Relaxed point defects in BeSiP2 (Pna21)

Each is one defect in a periodic cell, named by the atoms that it adds and removes. Nearby atoms may have rearranged, and its site needn't be the most stable one. Unless it was free, the lattice is the bulk crystal's, which may come from another functional.

One interstitial H atom (Be4HP8Si4), relaxed in r2SCAN with the lattice free:
17
Lattice="-0.0474 0.0062 5.9757 6.347 0.0283 -0.0494 0.0322 7.2429 0.0078" pbc="T T T"
Be 0.134 4.53 0.082
P 3.726 2.673 2.139
P 3.718 6.456 2.053
P 0.541 0.965 2.205
P 0.49 4.478 2.17
Si 2.715 4.582 2.758
Be 2.606 0.934 2.869
Be 5.793 2.749 2.87
Si 5.831 6.375 2.867
P 2.588 0.901 5.05
P 2.966 4.646 5.011
P 5.802 2.782 5.053
P 5.762 6.376 5.137
H 1.549 4.36 5.342
Si 0.499 0.931 5.912
Si 3.714 2.669 5.85
Be 3.722 6.476 5.863
